Relaxed surfaces of WN2Zn (R3m)

Miller indices refer to the conventional cell with roughly a = 2.9 Å, c = 17.2 Å. A slab's termination, or an adsorbate's site, needn't be the most stable one. Unless it was free, the lattice is the bulk crystal's, which may come from another functional.

A (0001) slab (6 N, 3 W and 3 Zn atoms), relaxed in r2SCAN with the first 6 atoms held:
12
Lattice="2.9187 0 0 -1.4593 2.5277 0 0 0 30.6154" pbc="T T F"
Zn 0 0 11.798
N 0 1.685 13.094
W 0 0 14.431
N 0 1.685 15.646
Zn 0 1.685 17.522
N 1.459 0.843 18.817
N 0 0 7.589
W 1.459 0.843 8.651
N 0 0 9.932
W 0 1.685 20.159
N 1.459 0.843 21.343
Zn 1.459 0.843 23.322

A (10-17) slab (14 N, 7 W and 7 Zn atoms), relaxed in r2SCAN with the first 12 atoms held:
28
Lattice="2.9187 0 0 -1.4593 8.2185 0 0 0 26.9329" pbc="T T F"
Zn 1.459 5.534 10.891
N 1.459 4.228 12.236
N 0 0.636 12.308
W 0 2.777 12.522
Zn 0 7.348 12.651
N 0 6.042 13.997
N 1.459 2.45 14.068
W 1.459 4.591 14.282
Zn 0 0.943 14.411
N 0 4.264 15.829
N 1.459 7.856 15.757
W 0 6.405 16.042
Zn 1.459 2.308 8.021
Zn 0 4.274 8.32
N 1.459 0.465 8.605
N 1.459 5.541 8.698
W 1.459 7.383 9.13
N 0 2.416 10.493
N 0 7.108 10.601
W 1.459 1.031 10.775
Zn 1.459 2.95 16.232
N 1.459 1.488 17.352
N 1.459 6.145 17.6
W 0 0.021 17.818
Zn 0 5.035 18.497
W 1.459 1.942 19.21
N 1.459 0.015 19.293
N 0 3.285 19.315

A (1 0 -1 10) slab (16 N, 8 W and 8 Zn atoms), relaxed in r2SCAN with the first 12 atoms held:
32
Lattice="2.9187 0 0 0 10.1857 0 0 0 25.5047" pbc="T T F"
W 0 7.827 10.873
N 0 5.681 11.033
Zn 1.459 4.256 11.631
N 0 1.112 11.762
W 1.459 9.918 12.294
N 1.459 7.772 12.453
Zn 0 6.347 13.051
N 1.459 3.202 13.182
W 0 1.823 13.714
N 0 9.863 13.874
Zn 1.459 8.438 14.472
N 0 5.293 14.603
N 1.459 4.725 7.467
Zn 1.459 0.475 7.741
Zn 0 8.697 7.937
N 0 1.785 8.019
W 0 3.697 8.154
N 0 7.065 8.909
W 1.459 5.746 9.465
N 1.459 3.575 9.704
Zn 0 1.803 10.04
N 1.459 9.183 10.364
W 1.459 3.908 15.138
N 1.459 1.802 15.272
N 1.459 7.347 15.926
Zn 0 0.854 16.446
W 0 5.982 16.604
N 0 3.936 16.694
N 0 9.406 17.567
Zn 1.459 2.839 17.688
W 1.459 8.125 17.677
N 1.459 6.235 18.074

A (10-14) slab (14 N, 7 W and 7 Zn atoms), relaxed in r2SCAN with the first 12 atoms held:
28
Lattice="2.9187 0 0 0 6.6421 0 0 0 28.7602" pbc="T T F"
Zn 0 1.809 11.726
N 1.459 3.352 11.795
W 1.459 5.36 12.568
N 0 0.193 12.678
Zn 1.459 3.091 13.904
N 0 4.635 13.973
W 0 0.001 14.746
N 1.459 1.475 14.856
Zn 0 4.374 16.082
N 1.459 5.917 16.151
W 1.459 1.283 16.924
N 0 2.758 17.034
N 1.459 0.817 7.523
Zn 0 6.09 7.479
N 0 4.163 8.125
W 1.459 2.685 8.306
Zn 1.459 0.451 9.522
N 0 2.088 9.68
W 0 4.081 10.375
N 1.459 5.532 10.506
N 0 0.591 18.337
Zn 1.459 5.799 18.405
W 0 2.548 19.105
N 1.459 4.06 19.109
N 1.459 2.022 20.618
W 1.459 4.064 21.045
Zn 0 0.637 21.099
N 0 5.378 21.402

A (10-17) slab (56 N, 28 W and 28 Zn atoms), relaxed in r2SCAN with the first 44 atoms held:
112
Lattice="8.3471 0 0 2.0411 11.4949 0 0 0 27.0623" pbc="T T F"
N 4.418 0.698 12.236
N 4.928 3.571 12.236
N 5.439 6.445 12.236
N 5.949 9.319 12.236
N 1.137 2.762 12.308
N 1.647 5.636 12.308
N 2.157 8.51 12.308
N 2.668 11.384 12.308
W 3.245 2.388 12.522
W 3.755 5.262 12.522
W 4.265 8.136 12.522
W 4.776 11.009 12.522
Zn 7.745 1.589 12.651
Zn 8.255 4.463 12.651
Zn 8.766 7.337 12.651
Zn 9.276 10.21 12.651
N 6.459 1.817 13.997
N 6.97 4.691 13.997
N 7.48 7.565 13.997
N 7.99 10.439 13.997
N 2.668 1.008 14.068
N 3.178 3.882 14.068
N 3.688 6.756 14.068
N 4.198 9.63 14.068
W 4.776 0.634 14.282
W 5.286 3.508 14.282
W 5.796 6.382 14.282
W 6.307 9.255 14.282
Zn 1.439 2.709 14.411
Zn 1.949 5.583 14.411
Zn 2.46 8.456 14.411
Zn 2.97 11.33 14.411
N 7.99 0.063 15.757
N 4.709 2.128 15.829
N 8.5 2.937 15.757
N 5.219 5.002 15.829
N 9.011 5.811 15.757
N 5.729 7.876 15.829
N 9.521 8.685 15.757
N 6.24 10.749 15.829
W 6.817 1.754 16.042
W 7.327 4.628 16.042
W 7.837 7.501 16.042
W 8.348 10.375 16.042
Zn 5.826 8.064 7.949
Zn 5.16 4.866 7.995
Zn 3.698 8.998 8.002
Zn 2.825 5.374 8.124
N 0.439 1.382 8.562
N 6.484 6.314 8.65
N 2.159 9.97 8.63
N 1.109 4.35 8.671
N 1.6 7.047 8.681
N 6.136 3.339 8.787
N 7.191 9.215 8.769
N 5.485 0.542 8.916
W 7.418 0.139 9.141
W 8.037 3.068 9.127
Zn 4.489 2.251 9.217
W 8.992 8.744 9.183
Zn 6.001 10.794 9.204
W 8.269 5.94 9.28
Zn 5.21 6.532 10.223
N 2.921 2.459 10.412
N 3.407 5.355 10.446
N 3.905 8.158 10.438
N 4.456 11.068 10.411
N 7.493 1.62 10.621
N 9.019 10.245 10.636
W 1.246 1.258 10.732
N 7.962 4.528 10.672
N 8.448 7.396 10.672
Zn 6.084 3.754 10.803
W 1.749 4.147 10.766
W 2.21 7.01 10.779
Zn 7.008 8.83 10.823
W 2.773 9.88 10.754
Zn 5.706 0.527 10.963
Zn 3.656 3.785 16.214
Zn 4.163 6.681 16.248
Zn 3.18 0.903 16.325
Zn 4.731 9.56 16.313
N 2.234 4.042 17.361
N 2.715 6.931 17.392
N 3.24 9.817 17.383
N 6.352 0.37 17.521
N 1.718 1.152 17.456
N 7.875 8.97 17.523
N 6.818 3.219 17.619
N 7.327 6.113 17.615
W 0.518 2.876 17.833
W 1.039 5.732 17.842
W 1.545 8.63 17.751
W 2.068 11.486 17.764
Zn 5.927 4.876 18.431
Zn 6.514 7.9 18.462
Zn 5.378 1.742 18.61
W 2.808 3.986 19.206
N 4.761 8.083 19.166
N 3.538 2.231 19.315
N 0.856 4.282 19.313
W 3.149 6.965 19.269
N 9.536 7.25 19.345
W 3.667 9.683 19.296
N 10.023 10.081 19.334
W 2.053 0.945 19.411
N 8.541 1.433 19.407
N 4.229 5.253 19.38
Zn 6.844 0.292 20.044
Zn 8.427 8.848 20.029
N 4.75 10.931 20.416
Zn 6.683 10.516 20.495
